Relaxed structures from a DFT study of gaseous C7F8; name: octafluorotoluene

They can include metastable forms and fragments. An ion may have rearranged or come apart. Learned potentials proposed many of the starting structures.

The neutral form of the molecule with SMILES Fc1c(F)c(F)c(F)c(F)c1C(F)(F)F (7 C and 8 F atoms, singlet), relaxed in ωB97X-D3(BJ):
15
pbc="F F F"
F -0.701 -2.387 0.17
C -0.054 -1.229 0.078
C 1.343 -1.286 0.046
F 1.963 -2.463 0.108
C 2.088 -0.113 -0.048
F 3.414 -0.167 -0.077
C 1.438 1.121 -0.111
F 2.147 2.244 -0.198
C 0.047 1.163 -0.081
F -0.546 2.355 -0.145
C -0.726 -0.003 0.015
C -2.24 0.144 0.052
F -2.684 0.751 -1.064
F -2.614 0.899 1.101
F -2.873 -1.03 0.153

The cation of the molecule with SMILES Fc1c(F)c(F)c(F)c(F)c1C(F)(F)F (7 C and 8 F atoms, charge +1, doublet), relaxed in ωB97X-D3(BJ):
15
pbc="F F F"
F -0.79 -2.163 0.859
C -0.164 -1.155 0.344
C 1.168 -1.458 -0.17
F 1.59 -2.675 -0.07
C 1.966 -0.468 -0.751
F 3.159 -0.745 -1.209
C 1.44 0.819 -0.824
F 2.111 1.793 -1.349
C 0.112 1.102 -0.306
F -0.285 2.328 -0.418
C -0.702 0.125 0.277
C -2.098 0.526 0.794
F -2.812 1.019 -0.219
F -1.96 1.468 1.729
F -2.734 -0.517 1.313

The anion of the molecule with SMILES Fc1c(F)c(F)c(F)c(F)c1C(F)(F)F (7 C and 8 F atoms, charge -1, doublet), relaxed in ωB97X-D3(BJ):
15
pbc="F F F"
F -0.719 -2.298 0.661
C -0.033 -1.19 0.272
C 1.331 -1.273 0.167
F 1.948 -2.467 0.432
C 2.139 -0.125 -0.063
F 3.263 -0.279 -0.885
C 1.453 1.121 -0.119
F 2.188 2.275 -0.14
C 0.09 1.197 -0.013
F -0.489 2.424 0.09
C -0.735 0.039 0.098
C -2.206 0.118 -0.079
F -2.582 1.055 -0.992
F -2.894 0.452 1.062
F -2.755 -1.051 -0.493

The neutral form of the molecule with SMILES F[C](F)c1c(F)c(F)c(F)c(F)c1F (7 C and 7 F atoms, doublet), relaxed in ωB97X-D3(BJ):
14
pbc="F F F"
F -3.172 0.164 0.734
C -2.2 -0.663 0.411
F -2.617 -1.91 0.347
C -0.88 -0.265 0.166
C 0.143 -1.201 -0.183
F -0.148 -2.501 -0.282
C 1.449 -0.806 -0.428
F 2.371 -1.712 -0.749
C 1.809 0.545 -0.34
F 3.063 0.923 -0.578
C 0.837 1.494 0.001
F 1.176 2.78 0.089
C -0.47 1.104 0.247
F -1.359 2.049 0.565

The cation of the molecule with SMILES F[C](F)c1c(F)c(F)c(F)c(F)c1F (7 C and 7 F atoms, charge +1, singlet), relaxed in ωB97X-D3(BJ):
14
pbc="F F F"
F -3.107 0.147 0.728
C -2.178 -0.662 0.415
F -2.564 -1.872 0.352
C -0.864 -0.263 0.165
C 0.147 -1.226 -0.188
F -0.16 -2.497 -0.278
C 1.446 -0.828 -0.435
F 2.376 -1.701 -0.757
C 1.777 0.54 -0.338
F 2.998 0.911 -0.572
C 0.817 1.516 0.004
F 1.173 2.78 0.082
C -0.484 1.124 0.252
F -1.375 2.031 0.569

The anion of the molecule with SMILES F[C](F)c1c(F)c(F)c(F)c(F)c1F (7 C and 7 F atoms, charge -1, singlet), relaxed in ωB97X-D3(BJ):
14
pbc="F F F"
F -3.122 0.139 0.916
C -2.304 -0.639 0.1
F -2.563 -1.951 0.49
C -0.923 -0.271 0.111
C 0.134 -1.183 -0.195
F -0.131 -2.499 -0.367
C 1.441 -0.783 -0.433
F 2.377 -1.707 -0.743
C 1.823 0.554 -0.314
F 3.105 0.942 -0.53
C 0.832 1.479 0.018
F 1.168 2.781 0.148
C -0.475 1.078 0.257
F -1.361 2.062 0.542
